Relaxed structures from a DFT study of Si on Al's site at the threading edge (a-type) dislocation in AlN (P63mc)

They can include metastable forms and reference structures, such as a clean host or a free molecule. Learned potentials proposed many of the starting structures, and made any amorphous part.

The defect in the dipole's cell (Al339N340Si, charge -1), relaxed in r2SCAN:
680
Lattice="26.4386 0 -0.0002 1.6211 26.9622 -0.0001 0 0 9.9566" pbc="T T T"
Al 22.208 16.193 0
Al 20.985 19.039 0.002
Al 18.064 19.367 0.001
Al 19.853 22.077 0.047
Al 18.73 24.692 0.007
N 8.987 9.063 1.824
N 23.604 19.013 1.796
N 20.926 19.118 1.807
N 24.189 21.789 1.819
N 19.903 21.996 1.819
N 22.171 0.138 1.898
N 18.901 0.187 1.901
N 25.479 0.253 1.894
N 2.368 0.435 1.894
N 15.568 0.388 1.903
N 5.684 0.608 1.898
N 12.252 0.583 1.902
N 8.968 0.679 1.901
N 20.558 2.818 1.896
N 23.789 2.825 1.896
N 0.625 2.935 1.896
N 17.312 2.905 1.901
N 3.943 3.109 1.898
N 14.006 3.091 1.903
N 7.303 3.316 1.902
N 10.652 3.31 1.904
N 19.002 5.522 1.896
N 22.177 5.48 1.893
N 25.362 5.52 1.894
N 2.15 5.646 1.899
N 15.797 5.644 1.902
N 5.447 5.864 1.907
N 12.511 5.867 1.91
N 8.975 6.255 1.935
N 20.657 8.193 1.886
N 23.719 8.185 1.885
N 17.617 8.293 1.887
N 26.772 8.273 1.886
N 3.336 8.458 1.882
N 14.631 8.476 1.885
N 6.214 8.747 1.859
N 11.76 8.756 1.861
N 22.195 10.889 1.877
N 25.18 10.937 1.878
N 19.217 10.969 1.879
N 1.689 11.113 1.879
N 16.28 11.154 1.881
N 4.593 11.365 1.874
N 13.377 11.384 1.876
N 7.489 11.617 1.861
N 10.483 11.623 1.861
N 20.728 13.629 1.868
N 23.678 13.597 1.868
N 17.816 13.837 1.877
N 26.6 13.768 1.872
N 3.066 14.016 1.877
N 14.903 14.05 1.879
N 5.992 14.23 1.873
N 11.977 14.243 1.874
N 8.985 14.307 1.872
N 22.219 16.253 1.861
N 25.097 16.401 1.852
N 19.337 16.506 1.868
N 1.543 16.674 1.876
N 16.425 16.724 1.878
N 4.482 16.873 1.877
N 13.482 16.897 1.879
N 7.475 16.979 1.878
N 10.489 16.986 1.878
N 26.386 19.317 1.868
N 18.022 19.385 1.873
N 2.899 19.512 1.876
N 15.054 19.549 1.88
N 5.92 19.631 1.881
N 8.975 19.68 1.883
N 12.03 19.652 1.883
N 16.822 22.141 1.882
N 27.472 22.069 1.866
N 4.216 22.225 1.883
N 7.383 22.32 1.888
N 10.537 22.34 1.889
N 13.682 22.279 1.889
N 22.154 24.384 1.906
N 25.528 24.514 1.89
N 2.434 24.735 1.889
N 18.726 24.666 1.912
N 15.428 24.845 1.897
N 5.715 24.895 1.892
N 8.957 24.982 1.895
N 12.182 24.966 1.896
Al 18.921 1.994 2.477
Al 22.168 1.95 2.474
Al 25.444 2.052 2.474
Al 2.318 2.224 2.476
Al 15.624 2.175 2.481
Al 5.654 2.407 2.477
Al 12.298 2.382 2.48
Al 8.977 2.49 2.478
Al 20.579 4.616 2.479
Al 23.774 4.625 2.478
Al 0.561 4.727 2.479
Al 17.375 4.702 2.481
Al 3.838 4.894 2.482
Al 14.116 4.878 2.485
Al 7.202 5.104 2.502
Al 10.764 5.097 2.505
Al 19.104 7.319 2.483
Al 22.184 7.276 2.482
Al 25.272 7.316 2.482
Al 1.904 7.436 2.485
Al 16.054 7.439 2.486
Al 4.906 7.627 2.487
Al 13.066 7.632 2.489
Al 7.734 7.931 2.493
Al 10.245 7.938 2.496
Al 20.683 9.987 2.481
Al 23.699 9.976 2.481
Al 17.693 10.092 2.483
Al 26.704 10.066 2.482
Al 3.224 10.254 2.481
Al 14.751 10.279 2.482
Al 6.126 10.521 2.478
Al 11.852 10.532 2.478
Al 8.988 10.761 2.476
Al 22.191 12.671 2.478
Al 25.179 12.719 2.478
Al 19.218 12.76 2.479
Al 1.682 12.906 2.478
Al 16.299 12.958 2.479
Al 4.592 13.152 2.478
Al 13.386 13.175 2.479
Al 7.507 13.367 2.481
Al 10.47 13.373 2.482
Al 20.705 15.406 2.474
Al 23.686 15.362 2.477
Al 17.823 15.643 2.479
Al 26.61 15.55 2.472
Al 3.071 15.807 2.478
Al 14.91 15.848 2.479
Al 6.006 16.004 2.48
Al 11.969 16.019 2.481
Al 8.987 16.077 2.481
Al 22.154 17.999 2.473
Al 25.087 18.147 2.475
Al 19.421 18.333 2.481
Al 1.489 18.464 2.475
Al 16.501 18.526 2.481
Al 4.443 18.657 2.477
Al 13.523 18.685 2.48
Al 7.462 18.76 2.478
Al 10.501 18.768 2.479
Si 23.252 20.518 2.511
Al 26.027 21.064 2.478
Al 18.383 21.16 2.477
Al 2.683 21.288 2.465
Al 15.228 21.334 2.477
Al 5.828 21.414 2.472
Al 12.099 21.438 2.476
Al 8.968 21.465 2.475
Al 20.344 23.625 2.493
Al 23.878 23.621 2.459
Al 27.267 23.842 2.463
Al 17.033 23.912 2.473
Al 4.116 24.008 2.469
Al 7.357 24.108 2.473
Al 10.568 24.129 2.475
Al 13.781 24.064 2.474
Al 22.141 26.227 2.471
Al 25.467 26.328 2.464
Al 18.811 26.432 2.488
Al 2.365 26.52 2.47
Al 15.496 26.631 2.477
Al 5.681 26.686 2.472
Al 8.961 26.779 2.474
Al 12.215 26.762 2.476
N 23.247 20.582 4.15
N 7.702 7.844 4.346
N 10.275 7.845 4.348
N 8.988 10.73 4.333
N 23.689 15.349 4.349
N 20.692 15.367 4.348
N 22.143 17.988 4.329
N 25.076 18.128 4.336
N 18.919 2.016 4.389
N 22.172 1.973 4.386
N 25.45 2.082 4.383
N 15.623 2.199 4.392
N 2.32 2.255 4.385
N 5.657 2.436 4.391
N 12.291 2.412 4.395
N 8.975 2.515 4.394
N 20.581 4.628 4.383
N 23.776 4.639 4.382
N 0.56 4.747 4.383
N 17.378 4.716 4.386
N 3.834 4.918 4.387
N 14.119 4.897 4.392
N 7.215 5.137 4.396
N 10.744 5.132 4.399
N 19.11 7.315 4.376
N 22.186 7.276 4.375
N 25.269 7.316 4.374
N 1.891 7.43 4.372
N 16.068 7.427 4.375
N 4.875 7.603 4.365
N 13.097 7.604 4.369
N 20.681 9.973 4.369
N 23.702 9.966 4.369
N 17.687 10.072 4.371
N 26.71 10.054 4.369
N 3.231 10.234 4.368
N 14.745 10.254 4.371
N 6.13 10.493 4.358
N 11.847 10.501 4.359
N 19.204 12.731 4.364
N 22.192 12.653 4.362
N 25.19 12.705 4.363
N 1.7 12.884 4.366
N 16.281 12.927 4.37
N 4.607 13.13 4.365
N 13.37 13.149 4.367
N 7.515 13.346 4.356
N 10.461 13.351 4.356
N 26.627 15.527 4.357
N 17.801 15.6 4.368
N 3.085 15.787 4.366
N 14.892 15.821 4.369
N 6.015 15.988 4.365
N 11.956 16.001 4.366
N 8.985 16.064 4.364
N 19.367 18.245 4.362
N 1.484 18.449 4.362
N 16.475 18.5 4.37
N 4.443 18.647 4.369
N 13.509 18.672 4.373
N 7.46 18.754 4.371
N 10.493 18.761 4.372
N 26.013 21.096 4.383
N 18.273 21.161 4.37
N 2.682 21.294 4.377
N 15.199 21.338 4.383
N 5.826 21.42 4.378
N 12.088 21.442 4.38
N 8.963 21.47 4.379
N 23.919 23.629 4.376
N 20.388 23.655 4.402
N 17.022 23.948 4.39
N 27.272 23.868 4.38
N 4.116 24.029 4.382
N 7.356 24.126 4.383
N 10.564 24.145 4.384
N 13.773 24.086 4.387
N 22.148 26.252 4.391
N 18.817 26.447 4.398
N 25.477 26.367 4.38
N 2.37 26.555 4.382
N 5.683 26.714 4.386
N 15.488 26.664 4.391
N 8.96 26.803 4.387
N 12.21 26.787 4.389
Al 5.436 5.873 4.942
Al 12.528 5.871 4.945
Al 8.985 6.309 4.864
Al 8.988 9.004 4.946
Al 22.183 16.26 4.944
Al 18.892 0.197 4.963
Al 22.165 0.158 4.957
Al 25.481 0.288 4.959
Al 15.577 0.391 4.967
Al 2.37 0.466 4.963
Al 5.687 0.631 4.963
Al 12.256 0.6 4.965
Al 8.972 0.696 4.963
Al 20.554 2.83 4.963
Al 23.788 2.845 4.961
Al 17.311 2.919 4.964
Al 0.625 2.962 4.961
Al 3.943 3.136 4.961
Al 14.011 3.106 4.964
Al 7.305 3.341 4.956
Al 10.655 3.332 4.957
Al 19.005 5.528 4.964
Al 22.176 5.488 4.964
Al 25.358 5.532 4.962
Al 2.141 5.659 4.959
Al 15.808 5.651 4.961
Al 20.657 8.191 4.968
Al 23.717 8.184 4.967
Al 17.621 8.285 4.969
Al 26.769 8.269 4.967
Al 3.33 8.445 4.968
Al 14.639 8.459 4.969
Al 6.219 8.713 4.959
Al 11.758 8.72 4.961
Al 22.192 10.882 4.969
Al 25.183 10.929 4.969
Al 19.209 10.956 4.969
Al 1.699 11.096 4.968
Al 16.272 11.136 4.969
Al 4.606 11.342 4.966
Al 13.368 11.362 4.967
Al 7.502 11.589 4.965
Al 10.474 11.594 4.966
Al 20.715 13.617 4.967
Al 23.675 13.591 4.967
Al 26.612 13.749 4.967
Al 17.803 13.819 4.967
Al 3.082 13.994 4.966
Al 14.893 14.031 4.967
Al 6.007 14.21 4.968
Al 11.968 14.225 4.969
Al 8.988 14.292 4.967
Al 25.1 16.373 4.968
Al 19.328 16.495 4.965
Al 1.551 16.652 4.964
Al 16.424 16.711 4.966
Al 4.492 16.857 4.969
Al 13.48 16.884 4.97
Al 7.481 16.969 4.969
Al 10.49 16.977 4.97
Al 23.544 18.94 4.959
Al 20.851 19.282 4.977
Al 26.365 19.299 4.964
Al 18.041 19.381 4.955
Al 2.889 19.5 4.969
Al 15.064 19.543 4.971
Al 5.918 19.627 4.97
Al 12.035 19.648 4.971
Al 8.977 19.677 4.97
Al 20.069 21.738 5.028
Al 24.277 21.849 4.97
Al 16.837 22.147 4.974
Al 27.485 22.085 4.979
Al 4.217 22.236 4.968
Al 7.385 22.329 4.968
Al 10.541 22.347 4.969
Al 13.688 22.285 4.971
Al 22.111 24.395 4.956
Al 18.762 24.612 4.967
Al 25.536 24.567 4.955
Al 2.435 24.766 4.962
Al 5.718 24.917 4.965
Al 15.44 24.857 4.968
Al 8.962 24.998 4.966
Al 12.189 24.979 4.967
N 6.214 8.747 6.837
N 11.76 8.756 6.839
N 8.987 9.063 6.802
N 7.489 11.617 6.839
N 10.483 11.623 6.84
N 20.725 13.619 6.846
N 23.681 13.585 6.842
N 22.215 16.203 6.803
N 25.099 16.394 6.843
N 23.584 18.988 6.803
N 26.381 19.317 6.843
N 18.05 19.389 6.846
N 22.172 0.144 6.875
N 18.901 0.19 6.881
N 25.478 0.255 6.874
N 2.367 0.433 6.873
N 15.568 0.387 6.88
N 5.683 0.607 6.877
N 12.252 0.582 6.88
N 8.968 0.679 6.88
N 20.557 2.819 6.875
N 23.789 2.827 6.873
N 0.625 2.935 6.874
N 17.312 2.906 6.879
N 3.943 3.109 6.876
N 14.005 3.09 6.88
N 7.303 3.315 6.881
N 10.652 3.31 6.883
N 19.001 5.522 6.874
N 22.177 5.48 6.871
N 25.363 5.52 6.872
N 2.151 5.646 6.877
N 15.796 5.645 6.88
N 5.447 5.864 6.885
N 12.511 5.867 6.889
N 8.975 6.255 6.914
N 20.657 8.192 6.864
N 23.719 8.184 6.864
N 17.617 8.293 6.866
N 26.773 8.272 6.863
N 3.336 8.458 6.861
N 14.631 8.476 6.863
N 22.195 10.885 6.855
N 25.181 10.933 6.855
N 19.216 10.966 6.857
N 1.69 11.113 6.858
N 16.28 11.156 6.861
N 4.594 11.365 6.853
N 13.378 11.385 6.854
N 17.82 13.842 6.859
N 26.602 13.767 6.853
N 3.067 14.016 6.856
N 14.905 14.051 6.857
N 5.992 14.23 6.852
N 11.978 14.244 6.852
N 8.985 14.308 6.85
N 19.356 16.521 6.857
N 1.544 16.674 6.854
N 16.432 16.728 6.855
N 4.483 16.873 6.856
N 13.485 16.898 6.857
N 7.476 16.979 6.856
N 10.491 16.986 6.857
N 21.011 19.181 6.917
N 2.893 19.51 6.855
N 15.065 19.549 6.861
N 5.918 19.631 6.859
N 8.976 19.68 6.862
N 12.034 19.651 6.863
N 24.102 21.789 6.861
N 20.003 21.967 6.905
N 16.84 22.141 6.876
N 27.431 22.055 6.877
N 4.204 22.22 6.868
N 7.38 22.319 6.868
N 10.537 22.339 6.869
N 13.686 22.279 6.871
N 22.145 24.403 6.88
N 25.525 24.523 6.871
N 2.429 24.73 6.87
N 18.73 24.66 6.876
N 15.431 24.843 6.878
N 5.713 24.893 6.871
N 8.957 24.981 6.874
N 12.183 24.965 6.875
Al 23.69 15.345 7.448
Al 22.213 17.917 7.42
Al 25.057 18.17 7.434
Al 19.463 18.352 7.439
Al 16.523 18.531 7.449
Al 22.561 20.493 7.394
Al 25.874 21.056 7.423
Al 18.418 21.169 7.419
Al 2.653 21.283 7.447
Al 15.237 21.334 7.449
Al 23.857 23.596 7.423
Al 20.342 23.659 7.425
Al 27.25 23.835 7.443
Al 17.042 23.916 7.444
Al 4.11 24.005 7.448
Al 22.144 26.234 7.444
Al 25.464 26.329 7.446
Al 18.81 26.432 7.447
Al 2.362 26.517 7.449
Al 18.921 1.996 7.454
Al 22.169 1.953 7.451
Al 25.444 2.053 7.453
Al 2.317 2.223 7.454
Al 15.623 2.175 7.457
Al 5.653 2.407 7.456
Al 12.298 2.382 7.458
Al 8.977 2.49 7.457
Al 20.579 4.617 7.457
Al 23.775 4.625 7.456
Al 0.562 4.727 7.457
Al 17.374 4.703 7.459
Al 3.838 4.894 7.46
Al 14.115 4.878 7.463
Al 7.202 5.104 7.48
Al 10.764 5.098 7.483
Al 19.104 7.319 7.461
Al 22.184 7.276 7.46
Al 25.273 7.315 7.46
Al 1.905 7.435 7.463
Al 16.054 7.439 7.465
Al 4.907 7.626 7.466
Al 13.067 7.632 7.467
Al 7.735 7.931 7.471
Al 10.245 7.938 7.475
Al 20.682 9.985 7.459
Al 23.7 9.975 7.458
Al 17.692 10.091 7.461
Al 26.706 10.065 7.46
Al 3.225 10.254 7.459
Al 14.751 10.28 7.46
Al 6.126 10.521 7.456
Al 11.852 10.533 7.457
Al 8.989 10.761 7.455
Al 22.192 12.666 7.454
Al 25.182 12.714 7.455
Al 19.216 12.755 7.457
Al 1.684 12.906 7.457
Al 16.3 12.962 7.457
Al 4.593 13.152 7.457
Al 13.388 13.176 7.457
Al 7.508 13.367 7.459
Al 10.47 13.374 7.46
Al 20.708 15.392 7.451
Al 26.612 15.551 7.454
Al 17.833 15.653 7.452
Al 3.071 15.809 7.455
Al 14.915 15.85 7.456
Al 6.006 16.004 7.459
Al 11.971 16.02 7.459
Al 8.988 16.078 7.459
Al 1.474 18.469 7.451
Al 4.438 18.658 7.455
Al 13.531 18.685 7.456
Al 7.461 18.76 7.457
Al 10.503 18.768 7.458
Al 5.821 21.413 7.451
Al 12.102 21.437 7.455
Al 8.967 21.464 7.454
Al 7.355 24.107 7.452
Al 10.568 24.129 7.454
Al 13.783 24.065 7.453
Al 15.496 26.631 7.454
Al 5.679 26.684 7.451
Al 8.96 26.779 7.453
Al 12.215 26.761 7.454
N 4.875 7.603 9.344
N 13.097 7.606 9.347
N 7.702 7.844 9.324
N 10.275 7.845 9.326
N 20.681 9.972 9.348
N 23.703 9.964 9.347
N 17.686 10.072 9.349
N 26.713 10.051 9.347
N 3.231 10.235 9.347
N 14.745 10.256 9.349
N 6.13 10.493 9.336
N 11.847 10.502 9.337
N 8.989 10.731 9.311
N 22.193 12.647 9.34
N 19.202 12.729 9.343
N 25.197 12.695 9.34
N 1.7 12.886 9.345
N 16.283 12.933 9.347
N 4.607 13.13 9.344
N 13.371 13.15 9.345
N 7.515 13.347 9.334
N 10.461 13.352 9.335
N 23.704 15.317 9.326
N 20.698 15.356 9.332
N 26.626 15.533 9.338
N 17.812 15.615 9.341
N 3.083 15.789 9.345
N 14.897 15.824 9.347
N 6.014 15.989 9.343
N 11.958 16.002 9.344
N 8.986 16.064 9.343
N 22.223 17.865 9.284
N 25.062 18.148 9.312
N 19.419 18.286 9.324
N 1.472 18.453 9.343
N 16.505 18.505 9.345
N 4.437 18.648 9.348
N 7.459 18.754 9.349
N 22.697 20.592 9.303
N 18.365 21.144 9.339
N 25.876 21.071 9.347
N 18.919 2.025 9.367
N 22.173 1.976 9.364
N 25.448 2.079 9.362
N 15.619 2.209 9.369
N 2.319 2.252 9.364
N 5.656 2.434 9.37
N 12.291 2.412 9.373
N 8.975 2.514 9.372
N 20.582 4.631 9.361
N 23.777 4.64 9.36
N 0.56 4.745 9.361
N 17.377 4.719 9.365
N 3.833 4.916 9.366
N 14.117 4.9 9.37
N 7.215 5.136 9.374
N 10.743 5.132 9.377
N 19.109 7.315 9.354
N 22.186 7.276 9.353
N 25.27 7.315 9.352
N 1.892 7.429 9.35
N 16.068 7.428 9.353
N 13.519 18.672 9.35
N 10.497 18.761 9.35
N 2.646 21.289 9.357
N 15.228 21.333 9.357
N 5.816 21.419 9.356
N 12.097 21.441 9.358
N 8.963 21.47 9.357
N 23.872 23.626 9.357
N 20.368 23.755 9.358
N 17.037 23.946 9.369
N 27.25 23.86 9.358
N 4.108 24.026 9.36
N 7.354 24.124 9.361
N 10.566 24.144 9.362
N 13.779 24.083 9.364
N 22.147 26.268 9.37
N 25.469 26.357 9.363
N 2.365 26.548 9.361
N 18.808 26.481 9.366
N 5.681 26.712 9.364
N 15.49 26.664 9.369
N 8.96 26.801 9.366
N 12.211 26.785 9.367
Al 8.985 6.309 9.842
Al 23.524 18.983 9.848
Al 24.082 21.792 9.823
Al 18.892 0.212 9.94
Al 22.166 0.164 9.937
Al 25.477 0.282 9.936
Al 15.569 0.409 9.947
Al 2.368 0.462 9.94
Al 5.686 0.629 9.941
Al 12.256 0.6 9.944
Al 8.972 0.695 9.942
Al 20.555 2.834 9.942
Al 23.788 2.845 9.94
Al 17.31 2.924 9.942
Al 0.624 2.959 9.94
Al 3.942 3.135 9.939
Al 14.008 3.111 9.942
Al 7.305 3.34 9.934
Al 10.654 3.332 9.936
Al 19.005 5.529 9.942
Al 22.177 5.489 9.942
Al 25.358 5.531 9.941
Al 2.141 5.657 9.937
Al 15.807 5.652 9.939
Al 5.436 5.872 9.921
Al 12.527 5.872 9.923
Al 20.657 8.19 9.946
Al 23.717 8.182 9.946
Al 17.62 8.285 9.947
Al 26.77 8.267 9.946
Al 3.33 8.444 9.946
Al 14.639 8.461 9.947
Al 6.219 8.713 9.937
Al 11.757 8.721 9.939
Al 8.988 9.004 9.924
Al 22.192 10.877 9.948
Al 25.186 10.923 9.948
Al 19.208 10.954 9.948
Al 1.699 11.097 9.946
Al 16.272 11.139 9.946
Al 4.607 11.343 9.945
Al 13.368 11.363 9.946
Al 7.502 11.589 9.943
Al 10.474 11.595 9.944
Al 20.714 13.606 9.947
Al 23.683 13.572 9.947
Al 17.806 13.825 9.944
Al 26.611 13.751 9.943
Al 3.082 13.995 9.945
Al 14.893 14.033 9.946
Al 6.007 14.211 9.946
Al 11.969 14.225 9.947
Al 8.988 14.293 9.945
Al 25.092 16.382 9.93
Al 19.34 16.495 9.942
Al 1.549 16.655 9.942
Al 16.427 16.712 9.946
Al 4.491 16.858 9.947
Al 13.482 16.883 9.948
Al 7.481 16.969 9.947
Al 10.491 16.977 9.948
Al 26.348 19.301 9.933
Al 2.881 19.499 9.946
Al 15.076 19.538 9.949
Al 5.915 19.627 9.948
Al 12.041 19.646 9.949
Al 8.978 19.677 9.948
Al 27.417 22.067 9.916
Al 4.199 22.232 9.94
Al 7.381 22.327 9.945
Al 10.544 22.345 9.946
Al 13.7 22.281 9.948
Al 22.121 24.427 9.938
Al 25.514 24.547 9.926
Al 2.424 24.756 9.938
Al 5.714 24.914 9.942
Al 15.44 24.857 9.947
Al 8.961 24.996 9.944
Al 12.19 24.977 9.945
Al 16.85 22.143 9.951
